Relaxed surfaces of Ni2Zn11 (I-43m)

Miller indices refer to the conventional cell with roughly a = 8.9 Å. A slab's termination, or an adsorbate's site, needn't be the most stable one. Unless it was free, the lattice is the bulk crystal's, which may come from another functional.

A (110) slab with Cl added as an adsorbate (1 Cl, 8 Ni and 44 Zn atoms), relaxed in RPBE with the first 26 atoms held:
53
Lattice="7.851 0 0 -2.617 7.402 0 0 0 25.3581" pbc="T T F"
Zn 2.868 4.056 5.637
Zn 5.893 1.141 5.843
Zn -0.888 5.936 5.843
Zn 3.205 1.401 5.948
Zn 0.253 3.489 5.948
Ni 4.316 6.104 6.195
Zn 5.419 3.757 6.277
Zn 1.736 6.362 6.277
Zn 0.55 0.778 6.488
Zn 1.822 2.577 8.073
Ni 2.748 0.012 8.194
Ni -0.904 2.595 8.194
Zn 5.814 5.734 8.185
Zn 3.468 7.393 8.185
Zn 4.424 2.048 8.302
Zn 3.349 4.736 8.278
Zn 0.457 4.853 8.302
Zn 0.503 0.712 9.281
Zn 5.534 3.832 9.999
Zn 1.769 6.495 9.999
Zn 2.849 1.371 10.435
Zn 0.343 3.143 10.435
Ni 4.364 6.172 10.37
Zn 6.017 1.299 10.505
Zn -0.781 6.106 10.505
Zn 2.915 4.123 10.849
Zn 0.297 0.42 12.038
Zn 4.457 2.386 12.36
Zn 0.763 4.997 12.36
Zn 5.485 5.073 12.42
Zn 2.955 6.862 12.42
Ni 1.744 2.466 12.462
Zn 2.912 0.129 12.876
Zn -0.849 2.788 12.876
Zn 3.122 4.415 13.488
Zn 5.69 1.153 14.578
Zn 3.173 2.041 14.648
Zn 0.867 3.672 14.648
Zn -0.81 5.749 14.578
Zn 0.71 1.005 14.664
Ni 5.334 3.738 14.671
Ni 1.746 6.275 14.671
Zn 4.435 6.272 14.739
Zn 3.133 4.431 16.207
Zn 2.706 0.06 16.544
Zn -0.845 2.571 16.544
Ni 1.711 2.42 16.668
Zn 5.871 4.957 16.891
Zn 2.716 7.188 16.891
Zn 4.363 2.246 16.981
Zn 0.663 4.862 16.981
Zn 0.55 0.777 17.91
Cl 4.512 6.381 18.755

A (110) slab with Cl added as an adsorbate (1 Cl, 8 Ni and 44 Zn atoms), relaxed in RPBE with the first 26 atoms held:
53
Lattice="7.851 0 0 -2.617 7.402 0 0 0 25.3581" pbc="T T F"
Zn 2.868 4.056 5.637
Zn 5.893 1.141 5.843
Zn -0.888 5.936 5.843
Zn 3.205 1.401 5.948
Zn 0.253 3.489 5.948
Ni 4.316 6.104 6.195
Zn 5.419 3.757 6.277
Zn 1.736 6.362 6.277
Zn 0.55 0.778 6.488
Zn 1.822 2.577 8.073
Ni 2.748 0.012 8.194
Ni -0.904 2.595 8.194
Zn 5.814 5.734 8.185
Zn 3.468 7.393 8.185
Zn 4.424 2.048 8.302
Zn 3.349 4.736 8.278
Zn 0.457 4.853 8.302
Zn 0.503 0.712 9.281
Zn 5.534 3.832 9.999
Zn 1.769 6.495 9.999
Zn 2.849 1.371 10.435
Zn 0.343 3.143 10.435
Ni 4.364 6.172 10.37
Zn 6.017 1.299 10.505
Zn -0.781 6.106 10.505
Zn 2.915 4.123 10.849
Zn 0.288 0.423 11.991
Zn 4.455 2.449 12.328
Zn 0.749 4.974 12.416
Zn 2.94 6.79 12.382
Ni 1.755 2.476 12.451
Zn 5.513 5.087 12.452
Zn 2.901 0.114 12.877
Zn -0.813 2.792 12.866
Zn 3.109 4.413 13.588
Zn 5.599 1.108 14.391
Zn 0.725 1.08 14.492
Zn 3.158 2.104 14.6
Ni 5.456 3.711 14.674
Zn -0.823 5.789 14.741
Ni 1.728 6.255 14.665
Zn 4.441 6.272 14.733
Zn 0.765 3.774 14.847
Zn 2.991 0.106 16.417
Zn 6.918 2.372 16.376
Zn 2.709 4.603 16.48
Ni 1.737 2.273 16.648
Zn 3.008 7.308 16.811
Zn 4.316 2.395 16.889
Zn 5.437 4.912 16.955
Zn 0.423 0.204 17.113
Zn 0.639 3.676 18.149
Cl -1.014 4.898 19.156

A (110) slab with OH added as an adsorbate (1 H, 8 Ni, 1 O and 44 Zn atoms), relaxed in RPBE with the first 26 atoms held:
54
Lattice="7.851 0 0 -2.617 7.402 0 0 0 25.3581" pbc="T T F"
Zn 2.868 4.056 5.637
Zn 5.893 1.141 5.843
Zn -0.888 5.936 5.843
Zn 3.205 1.401 5.948
Zn 0.253 3.489 5.948
Ni 4.316 6.104 6.195
Zn 5.419 3.757 6.277
Zn 1.736 6.362 6.277
Zn 0.55 0.778 6.488
Zn 1.822 2.577 8.073
Ni 2.748 0.012 8.194
Ni -0.904 2.595 8.194
Zn 5.814 5.734 8.185
Zn 3.468 7.393 8.185
Zn 4.424 2.048 8.302
Zn 3.349 4.736 8.278
Zn 0.457 4.853 8.302
Zn 0.503 0.712 9.281
Zn 5.534 3.832 9.999
Zn 1.769 6.495 9.999
Zn 2.849 1.371 10.435
Zn 0.343 3.143 10.435
Ni 4.364 6.172 10.37
Zn 6.017 1.299 10.505
Zn -0.781 6.106 10.505
Zn 2.915 4.123 10.849
Zn 0.298 0.421 12.036
Zn 4.464 2.381 12.368
Zn 0.757 5.003 12.366
Zn 5.505 5.071 12.416
Zn 2.946 6.882 12.416
Ni 1.744 2.467 12.468
Zn 2.906 0.133 12.883
Zn -0.844 2.785 12.884
Zn 3.123 4.417 13.476
Zn 5.7 1.166 14.62
Zn -0.802 5.764 14.616
Zn 0.718 1.017 14.668
Zn 3.179 2.047 14.655
Zn 0.869 3.682 14.655
Ni 5.341 3.752 14.666
Ni 1.756 6.287 14.664
Zn 4.44 6.28 14.682
Zn 3.123 4.416 16.183
Zn 2.769 0.087 16.579
Zn -0.843 2.645 16.577
Ni 1.713 2.425 16.683
Zn 5.805 4.988 16.908
Zn 2.76 7.13 16.909
Zn 4.39 2.247 16.985
Zn 0.656 4.89 16.986
Zn 0.488 0.698 17.744
O 4.557 6.452 18.072
H 4.38 6.207 18.998

A (110) slab with OH added as an adsorbate (1 H, 8 Ni, 1 O and 44 Zn atoms), relaxed in RPBE with the first 26 atoms held:
54
Lattice="7.851 0 0 -2.617 7.402 0 0 0 25.3581" pbc="T T F"
Zn 2.868 4.056 5.637
Zn 5.893 1.141 5.843
Zn -0.888 5.936 5.843
Zn 3.205 1.401 5.948
Zn 0.253 3.489 5.948
Ni 4.316 6.104 6.195
Zn 5.419 3.757 6.277
Zn 1.736 6.362 6.277
Zn 0.55 0.778 6.488
Zn 1.822 2.577 8.073
Ni 2.748 0.012 8.194
Ni -0.904 2.595 8.194
Zn 5.814 5.734 8.185
Zn 3.468 7.393 8.185
Zn 4.424 2.048 8.302
Zn 3.349 4.736 8.278
Zn 0.457 4.853 8.302
Zn 0.503 0.712 9.281
Zn 5.534 3.832 9.999
Zn 1.769 6.495 9.999
Zn 2.849 1.371 10.435
Zn 0.343 3.143 10.435
Ni 4.364 6.172 10.37
Zn 6.017 1.299 10.505
Zn -0.781 6.106 10.505
Zn 2.915 4.123 10.849
Zn 0.301 0.422 12.007
Zn 0.77 5.012 12.344
Zn 4.451 2.375 12.386
Zn 5.489 5.078 12.416
Zn 2.96 6.901 12.434
Ni 1.745 2.465 12.495
Zn 2.9 0.15 12.892
Zn -0.855 2.769 12.864
Zn 3.128 4.426 13.496
Zn 0.804 0.997 14.575
Zn 0.888 3.683 14.635
Ni 5.339 3.727 14.627
Zn -0.813 5.694 14.599
Ni 1.694 6.294 14.593
Zn 5.715 1.159 14.678
Zn 3.258 2.047 14.782
Zn 4.435 6.268 14.77
Zn 3.178 4.407 16.211
Zn -0.904 2.798 16.481
Zn 2.623 0.016 16.71
Ni 1.616 2.404 16.674
Zn 0.764 4.923 16.937
Zn 2.711 7.061 16.913
Zn 5.8 5.267 17.01
Zn 0.013 0.447 17.19
Zn 4.088 2.104 17.389
O 5.478 3.463 18.132
H 5.883 3.332 19.008

A (110) slab (8 Ni and 44 Zn atoms), relaxed in RPBE with the first 26 atoms held:
52
Lattice="7.851 0 0 -2.617 7.402 0 0 0 25.3581" pbc="T T F"
Zn 2.868 4.056 5.637
Zn 5.893 1.141 5.843
Zn -0.888 5.936 5.843
Zn 3.205 1.401 5.948
Zn 0.253 3.489 5.948
Ni 4.316 6.104 6.195
Zn 5.419 3.757 6.277
Zn 1.736 6.362 6.277
Zn 0.55 0.778 6.488
Zn 1.822 2.577 8.073
Ni 2.748 0.012 8.194
Ni -0.904 2.595 8.194
Zn 5.814 5.734 8.185
Zn 3.468 7.393 8.185
Zn 4.424 2.048 8.302
Zn 3.349 4.736 8.278
Zn 0.457 4.853 8.302
Zn 0.503 0.712 9.281
Zn 5.534 3.832 9.999
Zn 1.769 6.495 9.999
Zn 2.849 1.371 10.435
Zn 0.343 3.143 10.435
Ni 4.364 6.172 10.37
Zn 6.017 1.299 10.505
Zn -0.781 6.106 10.505
Zn 2.915 4.123 10.849
Zn 0.295 0.419 12.017
Zn 0.786 5.002 12.346
Zn 4.46 2.403 12.354
Zn 5.472 5.067 12.421
Zn 2.958 6.855 12.422
Ni 1.748 2.472 12.483
Zn 2.913 0.136 12.854
Zn -0.845 2.797 12.876
Zn 3.131 4.423 13.556
Zn -0.803 5.737 14.521
Zn 0.735 1.043 14.573
Zn 5.686 1.152 14.555
Ni 1.712 6.295 14.649
Zn 3.192 2.041 14.656
Zn 0.882 3.701 14.657
Ni 5.352 3.72 14.687
Zn 4.445 6.29 14.76
Zn 3.207 4.463 16.353
Zn -0.872 2.702 16.547
Zn 2.776 0.048 16.566
Ni 1.703 2.406 16.651
Zn 5.863 5.167 16.891
Zn 2.864 7.155 16.899
Zn 4.355 2.193 16.981
Zn 0.698 4.858 16.986
Zn 0.216 0.389 17.216
